Relaxed structures from a DFT study of Ir(C2H4) adsorbed on Si-terminated IrSi(011) (axes b < a < c)

They can include metastable forms and reference structures, such as a clean host or a free molecule. Learned potentials proposed many of the starting structures, and made any amorphous part.

A slab (C2H4Ir49Si48), relaxed in rev-vdW-DF2 with the first 48 atoms held:
103
Lattice="13.176 0 0 -5.5698 11.9409 0 0 0 25" pbc="T T F"
Si 6.923 2.416 6
Si -0.296 2.818 6
Si 2.237 5.401 6
Si 8.194 5.803 6
Si -2.449 8.386 6
Si 3.507 8.788 6
Si 6.04 11.371 6
Si -1.179 11.774 6
Ir 0.398 0.6 6.788
Ir 4.62 2.107 6.788
Ir 8.888 3.585 6.788
Ir -0.066 5.092 6.788
Ir 4.201 6.571 6.788
Ir 8.423 8.078 6.788
Ir -0.485 9.556 6.788
Ir 3.737 11.063 6.788
Ir 6.696 0.194 7.05
Ir 10.963 1.672 7.05
Ir 2.009 3.179 7.05
Ir 6.277 4.657 7.05
Ir -2.677 6.164 7.05
Ir 1.59 7.643 7.05
Ir 5.812 9.15 7.05
Ir -3.096 10.628 7.05
Si 2.703 0.961 7.837
Si 8.66 1.364 7.837
Si 11.193 3.947 7.837
Si 3.973 4.349 7.837
Si 6.506 6.932 7.837
Si -0.713 7.334 7.837
Si 1.82 9.917 7.837
Si 7.777 10.319 7.837
Si 12.434 0.724 8.916
Si 5.215 1.126 8.916
Si 7.747 3.709 8.916
Si 0.528 4.111 8.916
Si 3.061 6.694 8.916
Si 9.018 7.096 8.916
Si -1.625 9.68 8.916
Si 4.331 10.082 8.916
Ir 10.131 0.415 9.704
Ir 1.222 1.894 9.704
Ir 5.444 3.401 9.704
Ir 9.712 4.879 9.704
Ir 0.758 6.386 9.704
Ir 5.025 7.864 9.704
Ir -3.929 9.371 9.704
Ir 0.339 10.849 9.704
Ir 7.523 1.506 9.909
Ir -1.377 2.973 9.912
Ir 2.844 4.493 9.918
Ir 7.112 5.948 9.915
Ir -1.85 7.477 9.906
Ir 2.421 8.942 9.914
Ir 6.642 10.473 9.885
Ir -2.267 11.927 9.922
Si 3.509 2.273 10.742
Si 9.508 2.643 10.744
Si -1.168 5.255 10.734
Si 7.336 8.248 10.654
Si 0.124 8.622 10.745
Si 2.626 11.226 10.733
Si 4.815 5.632 10.774
Si -4.55 11.591 10.761
Si 0.107 2.135 11.882
Si 6.128 2.499 11.887
Si 8.588 5.086 11.87
Si 1.463 5.48 11.887
Si 3.894 8.083 11.895
Si -3.273 8.47 11.897
Si -0.807 11.089 11.888
Si 5.242 11.454 11.853
Ir 5.943 9.22 12.393
Ir -2.529 6.243 12.549
Ir 6.834 0.277 12.57
Ir 10.979 1.841 12.599
Ir 2.158 3.264 12.598
Ir 6.273 4.826 12.609
Ir 1.592 7.819 12.595
Ir -3.11 10.78 12.647
Ir 7.959 7.259 12.664
Ir 4.185 1.339 12.799
Ir 8.372 2.869 12.807
Ir -0.488 4.326 12.797
Ir -1.019 8.845 12.805
Ir 3.303 10.294 12.794
Ir 7.467 11.82 12.801
Ir 3.691 5.882 12.85
Si 9.094 0.628 13.41
Si 1.845 1.04 13.422
Si 4.41 3.618 13.432
Si 10.353 4.037 13.413
Si -0.286 6.606 13.407
Si 0.964 10.011 13.409
Si 5.683 7.031 13.537
Si 8.157 9.56 13.506
Ir 6.666 8.556 14.998
H 7.361 6.416 16.545
C 7.677 7.463 16.526
H 8.759 7.603 16.466
C 6.845 8.473 17.088
H 5.887 8.204 17.546
H 7.287 9.399 17.473

A slab (C2H4Ir49Si48), relaxed in rev-vdW-DF2 with the first 48 atoms held:
103
Lattice="13.176 0 0 -5.5698 11.9409 0 0 0 25" pbc="T T F"
Si 6.923 2.416 6
Si -0.296 2.818 6
Si 2.237 5.401 6
Si 8.194 5.803 6
Si -2.449 8.386 6
Si 3.507 8.788 6
Si 6.04 11.371 6
Si -1.179 11.774 6
Ir 0.398 0.6 6.788
Ir 4.62 2.107 6.788
Ir 8.888 3.585 6.788
Ir -0.066 5.092 6.788
Ir 4.201 6.571 6.788
Ir 8.423 8.078 6.788
Ir -0.485 9.556 6.788
Ir 3.737 11.063 6.788
Ir 6.696 0.194 7.05
Ir 10.963 1.672 7.05
Ir 2.009 3.179 7.05
Ir 6.277 4.657 7.05
Ir -2.677 6.164 7.05
Ir 1.59 7.643 7.05
Ir 5.812 9.15 7.05
Ir -3.096 10.628 7.05
Si 2.703 0.961 7.837
Si 8.66 1.364 7.837
Si 11.193 3.947 7.837
Si 3.973 4.349 7.837
Si 6.506 6.932 7.837
Si -0.713 7.334 7.837
Si 1.82 9.917 7.837
Si 7.777 10.319 7.837
Si 12.434 0.724 8.916
Si 5.215 1.126 8.916
Si 7.747 3.709 8.916
Si 0.528 4.111 8.916
Si 3.061 6.694 8.916
Si 9.018 7.096 8.916
Si -1.625 9.68 8.916
Si 4.331 10.082 8.916
Ir 10.131 0.415 9.704
Ir 1.222 1.894 9.704
Ir 5.444 3.401 9.704
Ir 9.712 4.879 9.704
Ir 0.758 6.386 9.704
Ir 5.025 7.864 9.704
Ir -3.929 9.371 9.704
Ir 0.339 10.849 9.704
Ir 7.533 1.511 9.932
Ir -1.374 2.979 9.918
Ir 2.839 4.484 9.915
Ir 7.115 5.965 9.917
Ir -1.825 7.501 9.941
Ir 2.431 8.957 9.918
Ir 6.64 10.459 9.909
Ir -2.273 11.921 9.923
Si -1.172 5.262 10.747
Si 4.819 5.638 10.744
Si 7.311 8.247 10.746
Si 3.522 2.262 10.771
Si 9.519 2.653 10.751
Si 0.161 8.628 10.765
Si 2.63 11.236 10.758
Si -4.567 11.611 10.753
Si -0.8 11.117 11.792
Si 0.118 2.153 11.884
Si 6.136 2.52 11.873
Si 8.611 5.14 11.88
Si 1.456 5.482 11.881
Si 3.918 8.118 11.873
Si -3.261 8.482 11.867
Si 5.278 11.484 11.885
Ir 6.816 0.301 12.568
Ir 10.986 1.862 12.613
Ir 2.181 3.279 12.603
Ir 6.302 4.85 12.594
Ir -2.518 6.27 12.6
Ir 1.595 7.829 12.61
Ir 5.968 9.262 12.591
Ir -3.075 10.789 12.701
Ir 8.379 2.895 12.8
Ir -0.48 4.337 12.808
Ir 3.69 5.88 12.803
Ir 8.001 7.325 12.805
Ir -1.061 8.863 12.788
Ir 3.329 10.31 12.81
Ir 7.514 11.85 12.828
Ir 4.214 1.389 12.915
Si 9.088 0.651 13.423
Si 10.351 4.061 13.419
Si -0.276 6.625 13.414
Si 5.665 7.047 13.421
Si 1.859 1.091 13.45
Si 4.431 3.669 13.453
Si 8.204 9.595 13.47
Si 1.184 9.879 13.682
Ir -0.71 11.027 14.284
H 6.522 0.7 15.785
H 4.081 1.241 15.859
C 0.233 11.859 16.042
C 4.415 0.221 16.06
H 0.627 11.066 16.682
H -1.841 11.568 16.673

A slab (C2H4Ir49Si48), relaxed in rev-vdW-DF2 with the first 48 atoms held:
103
Lattice="13.176 0 0 -5.5698 11.9409 0 0 0 25" pbc="T T F"
Si 6.923 2.416 6
Si -0.296 2.818 6
Si 2.237 5.401 6
Si 8.194 5.803 6
Si -2.449 8.386 6
Si 3.507 8.788 6
Si 6.04 11.371 6
Si -1.179 11.774 6
Ir 0.398 0.6 6.788
Ir 4.62 2.107 6.788
Ir 8.888 3.585 6.788
Ir -0.066 5.092 6.788
Ir 4.201 6.571 6.788
Ir 8.423 8.078 6.788
Ir -0.485 9.556 6.788
Ir 3.737 11.063 6.788
Ir 6.696 0.194 7.05
Ir 10.963 1.672 7.05
Ir 2.009 3.179 7.05
Ir 6.277 4.657 7.05
Ir -2.677 6.164 7.05
Ir 1.59 7.643 7.05
Ir 5.812 9.15 7.05
Ir -3.096 10.628 7.05
Si 2.703 0.961 7.837
Si 8.66 1.364 7.837
Si 11.193 3.947 7.837
Si 3.973 4.349 7.837
Si 6.506 6.932 7.837
Si -0.713 7.334 7.837
Si 1.82 9.917 7.837
Si 7.777 10.319 7.837
Si 12.434 0.724 8.916
Si 5.215 1.126 8.916
Si 7.747 3.709 8.916
Si 0.528 4.111 8.916
Si 3.061 6.694 8.916
Si 9.018 7.096 8.916
Si -1.625 9.68 8.916
Si 4.331 10.082 8.916
Ir 10.131 0.415 9.704
Ir 1.222 1.894 9.704
Ir 5.444 3.401 9.704
Ir 9.712 4.879 9.704
Ir 0.758 6.386 9.704
Ir 5.025 7.864 9.704
Ir -3.929 9.371 9.704
Ir 0.339 10.849 9.704
Ir 7.527 1.5 9.917
Ir -1.374 2.983 9.92
Ir 2.858 4.512 9.934
Ir 7.121 5.979 9.924
Ir -1.846 7.478 9.914
Ir 2.423 8.94 9.927
Ir 6.642 10.459 9.926
Ir -2.256 11.937 9.917
Si 3.521 2.274 10.749
Si 9.507 2.654 10.754
Si -1.183 5.265 10.752
Si 4.852 5.645 10.766
Si 7.292 8.267 10.785
Si 0.124 8.629 10.757
Si 2.642 11.219 10.786
Si -4.543 11.607 10.751
Si 3.919 8.141 11.78
Si 0.123 2.16 11.888
Si 6.153 2.522 11.885
Si 8.612 5.153 11.873
Si 1.422 5.494 11.854
Si -3.204 8.507 11.886
Si -0.749 11.124 11.888
Si 5.266 11.5 11.877
Ir 6.881 0.319 12.606
Ir 10.997 1.887 12.61
Ir 2.166 3.274 12.585
Ir 6.291 4.869 12.611
Ir -2.513 6.297 12.603
Ir -3.058 10.825 12.613
Ir 1.626 7.808 12.671
Ir 5.954 9.323 12.657
Ir 4.223 1.369 12.813
Ir 8.385 2.918 12.815
Ir -0.48 4.356 12.813
Ir 3.607 5.831 12.759
Ir 8.016 7.339 12.817
Ir -0.959 8.881 12.837
Ir 7.508 11.862 12.805
Ir 3.35 10.376 12.947
Si 1.874 1.081 13.418
Si 4.418 3.655 13.431
Si 10.357 4.085 13.429
Si 8.221 9.621 13.43
Si 9.124 0.709 13.463
Si -0.268 6.628 13.465
Si 0.995 10.06 13.455
Si 5.863 6.916 13.736
Ir 3.995 8.061 14.234
C 3.345 7.726 16.235
C 4.054 8.972 16.171
H 3.497 9.913 16.207
H 2.252 7.728 16.285
H 5.069 9.043 16.567
H 3.81 6.85 16.694

A slab (C2H4Ir49Si48), relaxed in rev-vdW-DF2 with the first 48 atoms held:
103
Lattice="13.176 0 0 -5.5698 11.9409 0 0 0 25" pbc="T T F"
Si 6.923 2.416 6
Si -0.296 2.818 6
Si 2.237 5.401 6
Si 8.194 5.803 6
Si -2.449 8.386 6
Si 3.507 8.788 6
Si 6.04 11.371 6
Si -1.179 11.774 6
Ir 0.398 0.6 6.788
Ir 4.62 2.107 6.788
Ir 8.888 3.585 6.788
Ir -0.066 5.092 6.788
Ir 4.201 6.571 6.788
Ir 8.423 8.078 6.788
Ir -0.485 9.556 6.788
Ir 3.737 11.063 6.788
Ir 6.696 0.194 7.05
Ir 10.963 1.672 7.05
Ir 2.009 3.179 7.05
Ir 6.277 4.657 7.05
Ir -2.677 6.164 7.05
Ir 1.59 7.643 7.05
Ir 5.812 9.15 7.05
Ir -3.096 10.628 7.05
Si 2.703 0.961 7.837
Si 8.66 1.364 7.837
Si 11.193 3.947 7.837
Si 3.973 4.349 7.837
Si 6.506 6.932 7.837
Si -0.713 7.334 7.837
Si 1.82 9.917 7.837
Si 7.777 10.319 7.837
Si 12.434 0.724 8.916
Si 5.215 1.126 8.916
Si 7.747 3.709 8.916
Si 0.528 4.111 8.916
Si 3.061 6.694 8.916
Si 9.018 7.096 8.916
Si -1.625 9.68 8.916
Si 4.331 10.082 8.916
Ir 10.131 0.415 9.704
Ir 1.222 1.894 9.704
Ir 5.444 3.401 9.704
Ir 9.712 4.879 9.704
Ir 0.758 6.386 9.704
Ir 5.025 7.864 9.704
Ir -3.929 9.371 9.704
Ir 0.339 10.849 9.704
Ir -1.37 2.985 9.919
Ir 2.837 4.489 9.908
Ir 7.106 5.963 9.919
Ir -1.844 7.477 9.928
Ir 2.428 8.946 9.914
Ir 6.641 10.456 9.911
Ir -2.261 11.935 9.918
Ir 7.555 1.534 9.952
Si 3.501 2.273 10.741
Si 0.144 8.62 10.748
Si 2.642 11.225 10.738
Si -4.56 11.608 10.746
Si 9.547 2.654 10.77
Si -1.174 5.266 10.762
Si 4.799 5.648 10.751
Si 7.321 8.234 10.776
Si 6.083 2.48 11.847
Si 8.587 5.136 11.783
Si 0.098 2.14 11.878
Si 1.478 5.514 11.881
Si 3.926 8.13 11.889
Si -3.252 8.473 11.887
Si -0.782 11.095 11.881
Si 5.252 11.475 11.89
Ir 6.84 0.27 12.568
Ir 10.954 1.89 12.644
Ir 2.161 3.284 12.58
Ir 6.288 4.806 12.623
Ir -2.538 6.273 12.617
Ir 1.619 7.836 12.611
Ir 5.991 9.252 12.597
Ir -3.088 10.809 12.594
Ir 4.188 1.346 12.808
Ir 8.259 2.854 12.754
Ir -0.454 4.339 12.808
Ir 3.709 5.888 12.838
Ir -1.002 8.856 12.791
Ir 3.329 10.319 12.804
Ir 7.482 11.849 12.807
Ir 8.001 7.311 12.937
Si 9.083 0.665 13.45
Si 1.852 1.071 13.422
Si 4.384 3.63 13.437
Si -0.274 6.624 13.414
Si 0.976 10.021 13.418
Si 5.67 7.052 13.459
Si 8.224 9.618 13.453
Si 10.522 4.003 13.599
Ir 8.605 5.034 14.302
H 6.964 3.348 15.727
C 7.571 4.224 15.972
H 9.42 3.079 16.142
C 8.971 4.074 16.203
H 7.022 5.03 16.471
H 9.506 4.769 16.858

A slab (C2H4Ir49Si48), relaxed in rev-vdW-DF2 with the first 48 atoms held:
103
Lattice="13.176 0 0 -5.5698 11.9409 0 0 0 25" pbc="T T F"
Si 6.923 2.416 6
Si -0.296 2.818 6
Si 2.237 5.401 6
Si 8.194 5.803 6
Si -2.449 8.386 6
Si 3.507 8.788 6
Si 6.04 11.371 6
Si -1.179 11.774 6
Ir 0.398 0.6 6.788
Ir 4.62 2.107 6.788
Ir 8.888 3.585 6.788
Ir -0.066 5.092 6.788
Ir 4.201 6.571 6.788
Ir 8.423 8.078 6.788
Ir -0.485 9.556 6.788
Ir 3.737 11.063 6.788
Ir 6.696 0.194 7.05
Ir 10.963 1.672 7.05
Ir 2.009 3.179 7.05
Ir 6.277 4.657 7.05
Ir -2.677 6.164 7.05
Ir 1.59 7.643 7.05
Ir 5.812 9.15 7.05
Ir -3.096 10.628 7.05
Si 2.703 0.961 7.837
Si 8.66 1.364 7.837
Si 11.193 3.947 7.837
Si 3.973 4.349 7.837
Si 6.506 6.932 7.837
Si -0.713 7.334 7.837
Si 1.82 9.917 7.837
Si 7.777 10.319 7.837
Si 12.434 0.724 8.916
Si 5.215 1.126 8.916
Si 7.747 3.709 8.916
Si 0.528 4.111 8.916
Si 3.061 6.694 8.916
Si 9.018 7.096 8.916
Si -1.625 9.68 8.916
Si 4.331 10.082 8.916
Ir 10.131 0.415 9.704
Ir 1.222 1.894 9.704
Ir 5.444 3.401 9.704
Ir 9.712 4.879 9.704
Ir 0.758 6.386 9.704
Ir 5.025 7.864 9.704
Ir -3.929 9.371 9.704
Ir 0.339 10.849 9.704
Ir 7.532 1.511 9.931
Ir -1.378 2.981 9.949
Ir 2.843 4.492 9.922
Ir 7.112 5.96 9.907
Ir -1.849 7.483 9.917
Ir 2.439 8.992 9.95
Ir 6.637 10.448 9.908
Ir -2.255 11.934 9.904
Si 3.517 2.271 10.749
Si -1.182 5.274 10.74
Si 4.828 5.628 10.748
Si 7.346 8.228 10.743
Si 0.13 8.63 10.743
Si -4.541 11.597 10.729
Si 9.528 2.634 10.79
Si 2.608 11.265 10.794
Si 5.266 11.45 11.739
Si 0.132 2.144 11.878
Si 6.159 2.49 11.883
Si 8.609 5.137 11.888
Si 1.458 5.484 11.886
Si 3.898 8.073 11.853
Si -3.277 8.501 11.944
Si -0.755 11.103 11.888
Ir 2.173 3.27 12.6
Ir 6.31 4.837 12.589
Ir -2.529 6.265 12.598
Ir 1.605 7.827 12.598
Ir 5.936 9.219 12.561
Ir -3.083 10.819 12.564
Ir 6.891 0.277 12.679
Ir 11.036 1.785 12.7
Ir 4.218 1.345 12.805
Ir 8.396 2.876 12.835
Ir -0.493 4.325 12.783
Ir 3.695 5.868 12.809
Ir 7.999 7.338 12.811
Ir -1.005 8.862 12.799
Ir 3.364 10.236 12.814
Ir 7.53 11.846 12.824
Si 1.885 1.049 13.449
Si 4.436 3.621 13.421
Si 10.368 4.034 13.423
Si -0.269 6.611 13.404
Si 5.678 7.019 13.44
Si 0.993 10.001 13.434
Si 8.183 9.623 13.702
Si 8.918 0.772 13.813
Ir 5.267 11.403 14.182
C 7.78 9.832 15.564
C 6.485 10.663 15.721
H 7.665 8.839 16.027
H -4.548 10.333 16.059
H 6.686 11.627 16.23
H 5.723 10.117 16.311
